Relaxed surfaces of Mo3B2 (P4/mbm)

Miller indices refer to the conventional cell with roughly a = 6.0 Å, c = 3.2 Å. A slab's termination, or an adsorbate's site, needn't be the most stable one. Unless it was free, the lattice is the bulk crystal's, which may come from another functional.

A (201) slab with Mo2 beyond the crystal's formula (40 B and 62 Mo atoms), relaxed in r2SCAN:
102
Lattice="8.7019 0 0 0 12.0206 0 0 0 26.9476" pbc="T T F"
Mo 6.019 10.025 7.655
B 2.872 0.716 8.731
B 7.198 8.394 8.663
B 7.225 2.283 8.762
B 2.886 6.733 8.755
Mo 0.576 1.16 8.986
Mo 4.925 1.84 8.992
Mo 0.582 7.166 8.999
Mo 4.903 7.908 8.964
Mo 2.511 3.006 9.122
Mo 6.846 6.033 9.126
Mo 2.498 9.024 9.086
Mo 6.841 11.978 9.067
B 1.975 5.34 9.335
B 1.975 11.351 9.312
B 6.326 3.68 9.354
Mo 4.285 11.008 9.441
Mo 8.639 3.982 9.515
Mo 4.301 5.046 9.523
Mo 8.68 10.001 9.5
B 6.325 9.666 9.709
B 5.193 0.65 10.847
B 0.851 2.355 10.846
B 5.201 6.678 10.854
B 0.856 8.364 10.857
Mo 2.85 1.082 11.038
Mo 2.844 7.093 11.045
Mo 7.208 7.944 11.003
Mo 7.208 1.94 11.054
Mo 0.403 12.018 11.239
Mo 4.761 3.006 11.253
Mo 0.408 6.013 11.26
Mo 4.723 9.009 11.305
Mo 2.249 4.032 11.601
Mo 6.598 4.997 11.605
Mo 2.236 10.043 11.631
Mo 6.593 11.005 11.629
B 8.62 3.675 11.767
B 4.259 5.348 11.77
B 8.625 9.681 11.771
B 4.259 11.349 11.769
B 7.502 0.667 12.985
B 3.146 2.346 12.986
B 7.487 6.674 13.007
B 3.127 8.35 13.014
Mo 0.816 1.947 13.147
Mo 5.155 1.06 13.165
Mo 5.164 7.071 13.167
Mo 0.786 7.954 13.163
Mo 2.675 0 13.474
Mo 7.037 3.001 13.477
Mo 2.675 6.01 13.474
Mo 7.015 9.02 13.47
Mo 4.564 4.067 13.785
Mo 0.186 4.95 13.78
Mo 4.533 10.073 13.801
Mo 0.195 10.96 13.782
B 2.223 3.671 13.933
B 6.564 5.347 13.94
B 2.204 9.675 13.961
B 6.55 11.354 13.962
B 1.09 0.672 15.179
B 5.426 2.34 15.177
B 1.091 6.672 15.178
B 5.431 8.345 15.18
Mo 7.459 1.015 15.319
Mo 3.114 1.978 15.316
Mo 7.453 7.024 15.342
Mo 3.101 7.989 15.346
Mo 0.627 3.011 15.642
Mo 4.947 0.002 15.709
Mo 4.941 6.008 15.688
Mo 0.588 9.015 15.695
Mo 6.843 4.077 15.945
Mo 2.506 4.927 15.903
Mo 6.844 10.081 15.893
Mo 2.499 10.939 15.91
B 4.493 3.657 16.091
B 0.148 5.342 16.094
B 4.498 9.666 16.101
B 0.157 11.37 16.1
B 7.727 2.354 17.238
Mo 5.371 2.019 17.447
Mo 1.049 6.974 17.425
Mo 5.413 8.038 17.433
Mo 1.065 1.012 17.506
B 3.375 0.669 17.635
B 3.374 6.68 17.612
B 7.726 8.34 17.594
Mo 7.205 5.988 17.821
Mo 2.839 9.015 17.825
Mo 7.211 0.043 17.881
Mo 2.851 2.997 17.862
Mo 4.767 4.854 17.949
Mo 0.447 4.112 17.983
Mo 0.425 10.18 17.956
Mo 4.774 10.861 17.961
B 2.464 5.287 18.192
B 6.826 9.738 18.185
B 2.478 11.305 18.216
B 6.854 3.626 18.285
Mo 8.033 1.996 19.292

A (201) slab with Mo6 beyond the crystal's formula (36 B and 60 Mo atoms), relaxed in r2SCAN:
96
Lattice="8.7019 0 0 0 12.0206 0 0 0 24.2512" pbc="T T F"
B 0.581 6.732 7.391
B 4.934 8.301 7.397
Mo 6.981 7.183 7.647
Mo 2.632 7.853 7.646
Mo 7.032 1.027 7.655
Mo 2.666 1.97 7.651
Mo 0.228 3.026 7.828
Mo 4.554 6.019 7.772
Mo 0.203 9.013 7.77
Mo 4.575 12 7.826
B 8.394 5.338 7.952
B 4.043 9.693 7.96
B 4.024 3.738 8.22
Mo 6.398 4.063 8.22
Mo 2.011 5.079 8.188
Mo 6.358 9.956 8.197
Mo 2.048 10.963 8.228
B 8.373 11.284 8.228
B 2.917 0.673 9.455
B 7.267 2.33 9.454
B 2.917 6.681 9.529
B 7.266 8.351 9.531
Mo 0.59 1.035 9.624
Mo 4.942 1.963 9.609
Mo 0.566 7.117 9.698
Mo 4.916 7.92 9.71
Mo 6.817 -0.001 9.903
Mo 2.465 3.005 9.893
Mo 6.822 5.989 9.886
Mo 2.47 9.038 9.893
Mo 8.67 4.025 10.277
Mo 4.294 4.982 10.287
Mo 8.647 10.048 10.293
Mo 4.323 10.996 10.283
B 6.354 3.659 10.432
B 1.977 5.358 10.429
B 6.328 9.672 10.445
B 2.004 11.364 10.445
B 5.204 0.672 11.629
B 0.858 2.324 11.624
B 5.221 6.674 11.644
B 0.865 8.361 11.649
Mo 2.882 1.059 11.8
Mo 7.229 1.935 11.806
Mo 2.884 7.07 11.83
Mo 7.242 7.967 11.824
Mo 0.399 0 12.126
Mo 4.754 2.989 12.094
Mo 0.399 6.01 12.126
Mo 4.747 9.031 12.157
Mo 2.259 4.054 12.427
Mo 6.616 4.95 12.421
Mo 2.272 10.086 12.445
Mo 6.619 10.962 12.451
B 8.636 3.659 12.602
B 4.279 5.347 12.607
B 8.643 9.696 12.628
B 4.297 11.349 12.623
B 7.497 0.656 13.807
B 3.173 2.348 13.806
B 7.524 6.663 13.822
B 3.146 8.362 13.82
Mo 5.178 1.025 13.968
Mo 0.854 1.973 13.958
Mo 5.206 7.038 13.965
Mo 0.831 7.995 13.974
Mo 2.684 0.001 14.348
Mo 7.03 2.983 14.359
Mo 2.679 6.031 14.365
Mo 7.036 9.015 14.359
Mo 4.585 4.1 14.541
Mo 0.233 4.903 14.553
Mo 4.558 10.058 14.643
Mo 0.208 10.985 14.627
B 2.234 3.669 14.721
B 6.583 5.339 14.723
B 2.234 9.691 14.798
B 6.584 11.348 14.796
B 1.128 0.737 16.023
Mo 7.452 1.058 16.023
Mo 3.103 7.958 16.031
B 5.477 8.283 16.031
Mo 3.143 2.065 16.054
Mo 7.49 6.941 16.063
B 5.458 2.328 16.292
B 1.107 6.682 16.299
Mo 4.926 0.021 16.426
Mo 0.571 8.995 16.423
Mo 0.596 3.008 16.481
Mo 4.947 6.001 16.48
Mo 6.869 4.168 16.605
Mo 2.52 4.838 16.605
Mo 6.835 10.05 16.6
Mo 2.469 10.993 16.597
B 4.567 3.719 16.854
B 0.218 5.289 16.861

A (201) slab with Mo8 beyond the crystal's formula (36 B and 62 Mo atoms), relaxed in r2SCAN:
98
Lattice="6.0103 0 0 0 17.4038 0 0 0 26.9476" pbc="T T F"
Mo 5.373 0.733 8
B 3.708 13.608 8.743
B 5.302 9.29 8.774
Mo 4.158 2.732 8.936
Mo 4.914 7.004 9
Mo 4.158 11.324 9.015
Mo 4.851 15.622 8.981
Mo 3.04 0.246 9.07
Mo 0.03 4.561 9.15
Mo 3.002 8.902 9.129
Mo 5.994 13.259 9.109
B 0.675 8.386 9.344
B 2.32 12.728 9.344
Mo 1.023 2.024 9.542
Mo 0.982 10.701 9.541
Mo 2.049 15.055 9.529
B 0.714 17.046 9.502
B 2.263 4.059 9.63
Mo 1.991 6.41 9.592
B 5.342 2.944 10.829
B 3.659 15.983 10.834
B 3.667 7.273 10.854
B 5.358 11.621 10.868
Mo 4.934 0.59 10.95
Mo 4.055 4.957 10.993
Mo 4.092 13.613 11.044
Mo 4.919 9.271 11.062
Mo 2.997 2.482 11.257
Mo 0.013 6.827 11.251
Mo 3.002 11.172 11.271
Mo 0.008 15.516 11.254
Mo 1.973 8.676 11.644
Mo 1.027 13.009 11.617
Mo 1.971 17.363 11.597
Mo 1.03 4.319 11.651
B 0.652 1.993 11.78
B 2.344 6.364 11.81
B 0.661 10.681 11.79
B 2.346 15.032 11.772
B 3.68 0.857 12.968
B 5.336 5.217 12.98
B 3.665 9.562 13.017
B 5.349 13.912 12.996
Mo 4.951 2.883 13.148
Mo 4.057 15.939 13.137
Mo 4.058 7.236 13.174
Mo 4.957 11.575 13.174
Mo 6.005 0.396 13.431
Mo 3.005 4.75 13.474
Mo 0.006 9.105 13.517
Mo 3.005 13.452 13.474
Mo 1.952 2.265 13.774
Mo 1.059 6.618 13.8
Mo 1.953 10.966 13.811
Mo 1.053 15.329 13.774
B 2.345 17.343 13.931
B 0.674 4.283 13.968
B 2.33 8.644 13.98
B 0.661 12.992 13.952
B 3.667 3.137 15.137
B 5.358 7.508 15.168
B 3.664 11.873 15.176
B 5.349 16.224 15.158
Mo 4.037 0.825 15.303
Mo 4.981 5.182 15.296
Mo 4.983 13.896 15.33
Mo 4.039 9.541 15.351
Mo 5.997 2.674 15.697
Mo 3.014 7.018 15.691
Mo 6.002 11.388 15.693
Mo 3.008 15.733 15.677
Mo 1.091 0.23 15.886
Mo 1.918 13.292 15.903
Mo 1.956 4.544 15.955
Mo 1.076 8.911 15.998
B 2.343 2.228 16.094
B 0.668 6.557 16.119
B 2.351 10.922 16.114
B 0.652 15.284 16.08
B 3.748 5.441 17.318
Mo 4.02 3.091 17.355
Mo 4.987 7.477 17.405
B 5.296 9.858 17.446
Mo 3.961 11.849 17.419
Mo 5.028 16.203 17.406
B 5.335 1.114 17.604
B 3.69 14.177 17.604
Mo 3.008 0.599 17.819
Mo 5.98 4.94 17.798
Mo 0.016 13.645 17.838
Mo 1.096 2.496 17.947
Mo 2.97 9.254 17.878
Mo 1.853 15.581 17.932
Mo 1.852 6.769 18.012
Mo 1.159 11.283 17.967
B 0.708 0.21 18.174
B 2.303 13.296 18.204
Mo 0.637 8.767 18.948

A (201) slab with Mo6 beyond the crystal's formula (36 B and 60 Mo atoms), relaxed in r2SCAN:
96
Lattice="6.0103 0 0 0 17.4038 0 0 0 24.2512" pbc="T T F"
B 5.315 0.584 7.416
B 3.712 4.915 7.396
B 3.719 13.645 7.402
Mo 4.771 6.909 7.605
Mo 4.106 11.363 7.647
Mo 4.169 2.624 7.661
Mo 4.866 15.689 7.661
Mo 3.026 0.212 7.79
Mo 0.002 4.615 7.761
Mo 2.985 8.899 7.824
Mo 6.004 13.241 7.776
B 2.328 12.75 7.945
B 2.323 4.029 7.99
B 0.691 17.094 7.999
Mo 0.979 2.016 8.172
Mo 2.075 6.29 8.198
Mo 1.052 10.808 8.198
Mo 2.033 15.069 8.173
B 5.364 2.92 9.518
B 3.673 7.269 9.506
B 5.342 11.6 9.494
B 3.666 15.979 9.517
Mo 4.93 0.579 9.707
Mo 4.105 4.907 9.705
Mo 4.853 9.285 9.678
Mo 4.1 13.626 9.698
Mo 0.001 6.868 9.839
Mo 3.003 2.48 9.914
Mo 2.981 11.192 9.898
Mo 0.014 15.525 9.908
Mo 1.02 4.321 10.273
Mo 2 8.66 10.298
Mo 1.013 13.019 10.285
Mo 1.971 17.373 10.266
B 0.671 1.988 10.432
B 2.34 6.339 10.436
B 0.65 10.666 10.408
B 2.347 15.032 10.425
B 5.356 5.218 11.645
B 3.668 9.571 11.649
B 3.659 0.869 11.653
B 5.351 13.916 11.65
Mo 4.965 2.876 11.828
Mo 4.075 7.214 11.822
Mo 4.954 11.58 11.813
Mo 4.065 15.943 11.817
Mo 3.005 4.75 12.126
Mo 6.003 9.099 12.091
Mo 3.005 13.452 12.126
Mo 0.007 0.402 12.161
Mo 1.935 2.286 12.429
Mo 1.046 6.625 12.423
Mo 1.945 10.961 12.434
Mo 1.057 15.324 12.439
B 0.655 4.283 12.606
B 2.351 8.631 12.599
B 0.659 12.989 12.601
B 2.342 17.334 12.602
B 3.67 3.161 13.816
B 5.339 7.513 13.819
B 3.663 11.873 13.826
B 5.361 16.238 13.843
Mo 4.01 0.84 13.953
Mo 4.99 5.18 13.979
Mo 4.039 9.532 13.986
Mo 4.998 13.886 13.966
Mo 3.007 7.021 14.338
Mo 5.996 11.38 14.344
Mo 6.009 2.633 14.412
Mo 3.029 15.712 14.353
Mo 1.905 4.594 14.546
Mo 1.08 8.922 14.544
Mo 1.158 0.215 14.573
Mo 1.91 13.278 14.553
B 2.337 2.232 14.745
B 0.646 6.581 14.733
B 2.344 10.926 14.734
B 0.668 15.304 14.757
Mo 3.935 3.211 16.053
Mo 5.031 7.485 16.079
Mo 3.977 11.835 16.079
Mo 4.958 16.097 16.054
B 3.687 5.472 16.262
B 5.319 9.81 16.252
B 3.683 14.155 16.306
Mo 3.025 0.602 16.427
Mo 6.009 4.886 16.49
Mo 2.984 9.288 16.461
Mo 0.006 13.663 16.476
Mo 1.239 2.591 16.646
Mo 1.842 6.877 16.59
Mo 1.144 11.216 16.59
Mo 1.905 15.541 16.604
B 0.695 8.917 16.835
B 2.291 13.26 16.849
B 2.298 4.585 16.855

A (201) slab with Mo9 beyond the crystal's formula (34 B and 60 Mo atoms), relaxed in r2SCAN:
94
Lattice="8.7019 0 0 0 12.0206 0 0 0 24.2512" pbc="T T F"
B 7.028 6.724 7.394
Mo 4.752 1.052 7.643
Mo 4.742 7.099 7.649
Mo 0.332 7.857 7.627
Mo 0.399 1.967 7.658
Mo 6.651 3.025 7.826
Mo 2.261 5.996 7.812
Mo 6.654 9.018 7.763
Mo 2.305 11.993 7.82
B 6.122 5.332 7.979
B 1.745 3.726 8.235
Mo 4.112 4.032 8.236
Mo 8.432 5.057 8.2
B 1.747 9.762 8.231
Mo 4.104 10.008 8.248
Mo 8.454 11.006 8.244
B 6.096 11.283 8.216
B 0.642 0.681 9.47
B 4.993 2.325 9.467
B 0.653 6.694 9.503
B 4.985 8.349 9.498
Mo 7.007 1.039 9.622
Mo 2.663 1.955 9.622
Mo 2.659 7.963 9.632
Mo 6.989 7.112 9.697
Mo 0.184 3.005 9.904
Mo 4.541 5.995 9.884
Mo 0.191 9.033 9.875
Mo 4.535 12.012 9.878
Mo 6.393 4.026 10.288
Mo 2.015 4.974 10.292
Mo 6.376 10.04 10.297
Mo 2.036 10.992 10.302
B 4.078 3.658 10.443
B 8.404 5.364 10.431
B 4.07 9.668 10.457
B 8.423 11.37 10.451
B 2.935 0.679 11.623
B 7.28 2.325 11.626
B 2.943 6.683 11.629
B 7.288 8.358 11.647
Mo 0.607 1.061 11.808
Mo 4.957 1.938 11.812
Mo 0.615 7.071 11.822
Mo 4.959 7.96 11.816
Mo 6.826 0 12.126
Mo 2.479 3.006 12.122
Mo 6.826 6.01 12.126
Mo 2.471 9.014 12.129
Mo 8.693 4.061 12.436
Mo 4.335 4.949 12.429
Mo 8.695 10.083 12.439
Mo 4.343 10.959 12.443
B 6.364 3.663 12.605
B 2.007 5.338 12.622
B 6.372 9.696 12.625
B 2.015 11.342 12.628
B 5.229 0.651 13.8
B 0.88 2.353 13.794
B 5.248 6.657 13.82
B 0.872 8.363 13.808
Mo 2.915 1.029 13.949
Mo 7.276 1.98 13.955
Mo 2.935 7.047 13.96
Mo 7.259 7.995 13.964
Mo 4.766 9.015 14.347
Mo 0.415 0.009 14.374
Mo 4.76 2.988 14.376
Mo 0.409 6.026 14.367
Mo 2.292 4.057 14.62
Mo 6.663 4.908 14.554
Mo 2.287 10.065 14.63
Mo 6.645 10.981 14.63
B 4.297 5.327 14.749
B 8.667 3.672 14.753
B 8.659 9.695 14.785
B 4.309 11.34 14.782
B 7.556 0.738 16.035
Mo 5.198 1.015 16.008
Mo 0.846 2.013 16.003
B 3.204 2.258 16.02
Mo 0.838 7.989 16.015
B 3.206 8.295 16.016
Mo 5.22 6.963 16.052
B 7.53 6.689 16.272
Mo 2.645 0.028 16.432
Mo 2.689 6.025 16.439
Mo 7.001 8.995 16.425
Mo 6.998 3.003 16.488
Mo 4.618 4.164 16.625
Mo 0.208 4.922 16.602
Mo 4.551 10.054 16.593
Mo 0.198 10.968 16.608
B 6.624 5.297 16.857

A (201) slab with Mo11 beyond the crystal's formula (34 B and 62 Mo atoms), relaxed in r2SCAN:
96
Lattice="10.5758 0 0 3.7444 9.8907 0 0 0 26.9476" pbc="T T F"
Mo 4.628 6.014 7.993
B 9.137 7.174 8.73
Mo 10.49 1.196 9.004
Mo 2.866 4.438 8.974
Mo 7.011 6.222 8.982
Mo 10.128 9.245 8.975
Mo 5.62 3.888 9.118
Mo 7.516 8.824 9.102
Mo 10.888 3.89 9.178
Mo 12.839 8.845 9.163
B 9.185 5.521 9.313
B 3.054 6.633 9.543
Mo 11.225 6.593 9.544
Mo 4.842 8.178 9.545
B 2.03 0.499 9.583
Mo 4.131 1.633 9.579
B 6.486 1.732 9.583
Mo 8.261 3.333 9.585
B 9.949 2.393 10.822
B 3.89 3.5 10.815
B 11.069 8.465 10.839
B 6.524 7.352 10.856
Mo 8.23 0.769 10.957
Mo 1.767 2.483 10.99
Mo 4.846 5.675 10.984
Mo 8.878 7.472 11.046
Mo 5.602 0.232 11.212
Mo 0.327 0.226 11.259
Mo 2.195 5.176 11.289
Mo 7.506 5.153 11.255
Mo 6.005 2.892 11.65
Mo 10.136 4.589 11.644
Mo 13.167 7.84 11.627
Mo 6.701 9.521 11.636
B 3.894 1.886 11.799
B 8.435 2.972 11.793
B 11.03 6.831 11.781
B 5.011 7.901 11.799
B 11.831 3.696 12.987
B 5.779 4.808 12.984
B 8.41 8.655 12.988
B 12.93 9.763 12.976
Mo 10.122 2.064 13.16
Mo 3.648 3.8 13.154
Mo 6.72 6.997 13.155
Mo 10.813 8.753 13.157
Mo 2.201 1.52 13.474
Mo 7.489 1.52 13.474
Mo 4.073 6.465 13.474
Mo 9.361 6.465 13.474
Mo 4.856 0.976 13.787
Mo 7.909 4.177 13.79
Mo 12.002 5.934 13.792
Mo 4.498 9.131 13.793
B 5.792 3.168 13.971
B 10.312 4.276 13.96
B 12.943 8.123 13.964
B 6.891 9.235 13.961
B 0.507 1.154 15.148
B 3.135 5.03 15.148
B 6.542 0.069 15.154
B 7.692 6.1 15.167
Mo 8.973 0.148 15.298
Mo 1.446 3.41 15.312
Mo 5.555 5.091 15.321
Mo 8.586 8.342 15.303
Mo 4.074 2.815 15.688
Mo 9.375 2.809 15.735
Mo 5.951 7.755 15.658
Mo 11.216 7.778 15.692
Mo 9.844 5.459 15.901
Mo 2.634 0.557 15.958
Mo 6.747 2.271 15.991
Mo 3.3 7.256 15.963
B 5.028 0.648 16.126
B 7.653 4.466 16.109
B 12.197 5.579 16.091
B 4.256 9.431 16.133
B 8.491 1.308 17.365
Mo 10.846 1.407 17.369
B 2.371 2.541 17.364
Mo 3.304 4.753 17.403
B 5.092 6.298 17.404
Mo 7.497 6.338 17.403
Mo 10.461 9.598 17.363
B 9.537 7.41 17.634
Mo 5.883 4.086 17.784
Mo 11.205 4.107 17.846
Mo 7.834 9.041 17.77
Mo 13.102 9.043 17.829
Mo 4.487 1.844 17.943
Mo 8.594 3.686 17.973
Mo 11.711 6.709 17.965
Mo 5.28 8.493 17.974
B 9.585 5.757 18.217
Mo 3.518 6.917 18.955

A (201) slab with C added as an adsorbate (16 B, 1 C and 24 Mo atoms), relaxed in RPBE with the first 20 atoms held:
41
Lattice="6.0538 0 0 0 8.763 0 0 0 22.1335" pbc="T T F"
B 5.34 0.589 6.167
B 3.741 4.97 6.167
Mo 4.209 2.658 6.396
Mo 4.872 7.039 6.396
Mo 3.038 0.228 6.523
Mo 6.042 4.61 6.523
B 2.342 4.075 6.769
B 0.685 8.457 6.769
Mo 0.973 2.043 6.932
Mo 2.054 6.425 6.932
B 5.387 2.948 8.292
B 3.694 7.329 8.292
Mo 4.949 0.583 8.471
Mo 4.132 4.964 8.471
Mo 3.025 2.499 8.66
Mo 0.002 6.88 8.66
Mo 1.047 4.355 9.014
Mo 1.98 8.736 9.014
B 0.662 2 9.203
B 2.365 6.381 9.203
B 3.685 0.874 10.423
B 5.402 5.275 10.415
Mo 5.036 2.921 10.616
Mo 4.083 7.301 10.587
Mo 0.004 0.416 10.987
Mo 3.024 4.8 10.977
Mo 1.957 2.305 11.194
Mo 1.101 6.706 11.155
B 2.341 8.701 11.335
B 0.682 4.31 11.353
B 3.706 3.281 12.562
Mo 3.974 0.777 12.703
Mo 5.137 5.298 12.668
B 5.366 7.582 12.861
Mo 3.023 7.034 13.081
Mo 1.161 0.234 13.228
Mo 5.948 2.675 13.272
Mo 1.769 4.635 13.27
B 0.731 6.721 13.479
B 2.436 2.324 13.633
C 3.98 2.553 13.998

A (201) slab with C added as an adsorbate (16 B, 1 C and 24 Mo atoms), relaxed in RPBE with the first 20 atoms held:
41
Lattice="6.0538 0 0 0 8.763 0 0 0 22.1335" pbc="T T F"
B 5.34 0.589 6.167
B 3.741 4.97 6.167
Mo 4.209 2.658 6.396
Mo 4.872 7.039 6.396
Mo 3.038 0.228 6.523
Mo 6.042 4.61 6.523
B 2.342 4.075 6.769
B 0.685 8.457 6.769
Mo 0.973 2.043 6.932
Mo 2.054 6.425 6.932
B 5.387 2.948 8.292
B 3.694 7.329 8.292
Mo 4.949 0.583 8.471
Mo 4.132 4.964 8.471
Mo 3.025 2.499 8.66
Mo 0.002 6.88 8.66
Mo 1.047 4.355 9.014
Mo 1.98 8.736 9.014
B 0.662 2 9.203
B 2.365 6.381 9.203
B 3.686 0.878 10.409
B 5.407 5.272 10.436
Mo 4.982 2.922 10.591
Mo 4.069 7.287 10.611
Mo 0.008 0.393 10.973
Mo 3.033 4.783 10.977
Mo 1.923 2.302 11.174
Mo 1.117 6.704 11.172
B 0.682 4.314 11.357
B 2.364 8.703 11.351
Mo 4.051 0.818 12.634
B 3.731 3.217 12.731
Mo 5.134 5.246 12.703
B 5.409 7.589 12.857
Mo 6.037 2.689 13.126
Mo 3.043 7.048 13.127
Mo 1.235 0.258 13.323
Mo 1.884 4.626 13.275
B 0.753 6.7 13.473
B 2.508 2.315 13.575
C 1.31 2.206 14.482

A (201) slab with O added as an adsorbate (16 B, 24 Mo and 1 O atoms), relaxed in RPBE with the first 20 atoms held:
41
Lattice="6.0538 0 0 0 8.763 0 0 0 22.1335" pbc="T T F"
B 5.34 0.589 6.167
B 3.741 4.97 6.167
Mo 4.209 2.658 6.396
Mo 4.872 7.039 6.396
Mo 3.038 0.228 6.523
Mo 6.042 4.61 6.523
B 2.342 4.075 6.769
B 0.685 8.457 6.769
Mo 0.973 2.043 6.932
Mo 2.054 6.425 6.932
B 5.387 2.948 8.292
B 3.694 7.329 8.292
Mo 4.949 0.583 8.471
Mo 4.132 4.964 8.471
Mo 3.025 2.499 8.66
Mo 0.002 6.88 8.66
Mo 1.047 4.355 9.014
Mo 1.98 8.736 9.014
B 0.662 2 9.203
B 2.365 6.381 9.203
B 3.698 0.886 10.442
B 5.397 5.265 10.42
Mo 5.011 2.905 10.634
Mo 4.069 7.294 10.617
Mo 6.047 0.39 10.966
Mo 3.031 4.766 10.963
Mo 1.944 2.284 11.171
Mo 1.118 6.701 11.162
B 0.675 4.325 11.335
B 2.346 8.699 11.327
Mo 5.09 5.21 12.673
Mo 3.972 0.815 12.773
B 3.668 3.206 12.791
B 5.356 7.501 12.763
Mo 6.044 2.662 13.137
Mo 2.984 7.054 13.112
Mo 1.837 4.624 13.231
Mo 1.132 0.241 13.267
B 2.297 2.322 13.45
B 0.686 6.684 13.467
O 5.497 1.122 14.255

A (201) slab with O added as an adsorbate (16 B, 24 Mo and 1 O atoms), relaxed in RPBE with the first 20 atoms held:
41
Lattice="6.0538 0 0 0 8.763 0 0 0 22.1335" pbc="T T F"
B 5.34 0.589 6.167
B 3.741 4.97 6.167
Mo 4.209 2.658 6.396
Mo 4.872 7.039 6.396
Mo 3.038 0.228 6.523
Mo 6.042 4.61 6.523
B 2.342 4.075 6.769
B 0.685 8.457 6.769
Mo 0.973 2.043 6.932
Mo 2.054 6.425 6.932
B 5.387 2.948 8.292
B 3.694 7.329 8.292
Mo 4.949 0.583 8.471
Mo 4.132 4.964 8.471
Mo 3.025 2.499 8.66
Mo 0.002 6.88 8.66
Mo 1.047 4.355 9.014
Mo 1.98 8.736 9.014
B 0.662 2 9.203
B 2.365 6.381 9.203
B 3.687 0.889 10.429
B 5.401 5.277 10.42
Mo 5.017 2.914 10.614
Mo 4.084 7.314 10.601
Mo 6.049 0.387 10.968
Mo 3.035 4.781 10.98
Mo 1.927 2.305 11.141
Mo 1.125 6.679 11.199
B 0.679 4.321 11.349
B 2.356 8.699 11.352
Mo 3.973 0.831 12.703
Mo 5.052 5.245 12.657
B 3.693 3.198 12.817
B 5.322 7.603 12.891
Mo 6.049 2.713 13.099
Mo 1.124 0.323 13.221
Mo 3.025 7.083 13.152
Mo 1.853 4.556 13.285
B 2.302 2.316 13.445
B 0.635 6.753 13.556
O 1.564 6.251 14.514

A (201) slab with O added as an adsorbate (16 B, 24 Mo and 1 O atoms), relaxed in RPBE with the first 20 atoms held:
41
Lattice="6.0538 0 0 0 8.763 0 0 0 22.1335" pbc="T T F"
B 5.34 0.589 6.167
B 3.741 4.97 6.167
Mo 4.209 2.658 6.396
Mo 4.872 7.039 6.396
Mo 3.038 0.228 6.523
Mo 6.042 4.61 6.523
B 2.342 4.075 6.769
B 0.685 8.457 6.769
Mo 0.973 2.043 6.932
Mo 2.054 6.425 6.932
B 5.387 2.948 8.292
B 3.694 7.329 8.292
Mo 4.949 0.583 8.471
Mo 4.132 4.964 8.471
Mo 3.025 2.499 8.66
Mo 0.002 6.88 8.66
Mo 1.047 4.355 9.014
Mo 1.98 8.736 9.014
B 0.662 2 9.203
B 2.365 6.381 9.203
B 3.686 0.891 10.422
B 5.401 5.259 10.436
Mo 5.001 2.91 10.621
Mo 4.084 7.293 10.619
Mo 6.048 0.415 10.976
Mo 3.036 4.789 10.975
Mo 1.936 2.299 11.152
Mo 1.103 6.688 11.153
B 0.668 4.304 11.336
B 2.364 8.701 11.335
Mo 3.997 0.832 12.671
B 3.679 3.186 12.732
Mo 5.123 5.224 12.7
B 5.373 7.563 12.857
Mo 3.029 7.028 13.088
Mo 1.184 0.229 13.223
Mo 1.84 4.586 13.22
B 2.294 2.299 13.414
B 0.74 6.688 13.445
Mo 5.986 2.685 13.66
O 5.677 2.6 15.333

A (211) slab (40 B and 60 Mo atoms), relaxed in RPBE:
100
Lattice="6.8326 0 0 0.9576 16.512 0 0 0 24.8707" pbc="T T F"
Mo 7.776 16.46 7.433
B 6.014 3.841 8.049
Mo 5.559 6.065 8.141
B 3.098 12.101 8.088
B 3.268 1.593 8.209
B 7.173 9.848 8.227
Mo 2.606 14.406 8.173
Mo 1.166 5.108 8.287
Mo 5.105 13.325 8.289
B 2.155 0.231 8.354
Mo 1.093 2.327 8.427
B 6.077 8.514 8.521
Mo 5.007 10.634 8.457
B 7.182 14.488 8.519
Mo 5.389 16.024 8.531
Mo 1.477 7.793 8.574
Mo 3.641 3.9 8.736
B 3.304 6.23 8.657
Mo 0.722 12.148 8.733
Mo 5.345 1.93 9.17
Mo 2.434 10.184 9.211
Mo 4.099 8.123 9.89
B 4.465 5.734 10.042
Mo 1.13 16.338 9.985
B 1.526 13.983 10.06
B 1.818 3.561 10.181
B 5.717 11.825 10.198
Mo 6.57 6.98 10.313
Mo 6.434 4.242 10.368
Mo 3.488 12.497 10.389
Mo 3.613 15.246 10.36
Mo 2.893 1.417 10.517
Mo 6.799 9.689 10.537
B 0.616 2.126 10.607
B 4.515 10.393 10.625
B 1.84 8.238 10.741
Mo 6.088 14.131 10.73
B 5.724 16.482 10.741
Mo 2.223 5.881 10.75
Mo 3.898 3.805 11.365
Mo 0.958 12.083 11.381
Mo 5.551 1.756 12.013
B 3.041 7.673 12.038
Mo 2.612 10.02 12.04
B 6.912 15.92 12.082
B 0.346 5.486 12.196
B 4.244 13.751 12.214
Mo 1.213 0.643 12.435
Mo 4.907 6.161 12.366
Mo 5.108 8.899 12.435
Mo 1.97 14.421 12.369
Mo 1.414 3.377 12.502
Mo 5.31 11.638 12.504
B 5.972 4.048 12.657
B 3.038 12.312 12.675
B 3.305 1.879 12.789
Mo 0.772 7.779 12.831
B 7.176 10.126 12.833
Mo 4.666 16.043 12.857
Mo 2.426 5.716 13.489
Mo 6.318 13.993 13.506
B 4.493 1.317 14.13
Mo 4.129 3.667 14.14
B 1.543 9.561 14.13
Mo 1.16 11.917 14.121
B 5.701 7.405 14.245
Mo 3.418 8.109 14.334
B 2.768 15.672 14.264
Mo 7.324 16.381 14.354
Mo 6.604 2.552 14.511
Mo 6.729 5.302 14.482
Mo 3.782 13.556 14.502
Mo 3.647 10.818 14.557
B 4.5 5.973 14.672
B 1.566 14.238 14.69
B 1.858 3.815 14.81
B 5.752 12.064 14.829
Mo 2.254 1.46 14.885
Mo 6.117 9.675 14.98
Mo 0.95 7.614 15.66
Mo 4.871 15.868 15.701
Mo 2.662 5.651 16.137
Mo 6.576 13.899 16.135
B 6.913 11.568 16.213
Mo 4.827 1.775 16.34
B 4.139 9.285 16.349
Mo 1.906 10.005 16.297
B 3.035 3.31 16.352
Mo 5.209 7.164 16.413
Mo 2.291 15.471 16.443
B 0.271 1.055 16.517
Mo 5.111 4.473 16.581
B 3.043 7.95 16.644
Mo 2.218 12.69 16.584
Mo 0.778 3.393 16.698
Mo 4.658 11.733 16.729
B 6.948 16.206 16.662
B 7.118 5.698 16.783
B 4.202 13.958 16.822
Mo 2.441 1.338 17.438
